Relaxed crystal structures

Bi3Sb (R-3m), relaxed in r2SCAN+rVV10:
{"group": "R-3m", "cell": {"a": 8.948, "c": 11.963}, "sites": [["Sb", "6c", 0, 0, 0.2305], ["Bi", "18h", 0.5022, 0.4978, 0.2336]]}

Hf3Te2 (P-3m1), relaxed in r2SCAN+rVV10:
{"group": "P-3m1", "cell": {"a": 3.366, "c": 12.93}, "sites": [["Hf", "1a", 0, 0, 0], ["Hf", "2d", "1/3", "2/3", 0.1893], ["Te", "2d", "2/3", "1/3", 0.3594]]}

In3Te4 (P-3m1), relaxed in r2SCAN+rVV10:
{"group": "P-3m1", "cell": {"a": 4.418, "c": 14.688}, "sites": [["In", "1a", 0, 0, 0], ["Te", "2d", "1/3", "2/3", 0.1125], ["In", "2d", "1/3", "2/3", 0.3016], ["Te", "2d", "2/3", "1/3", 0.3895]]}
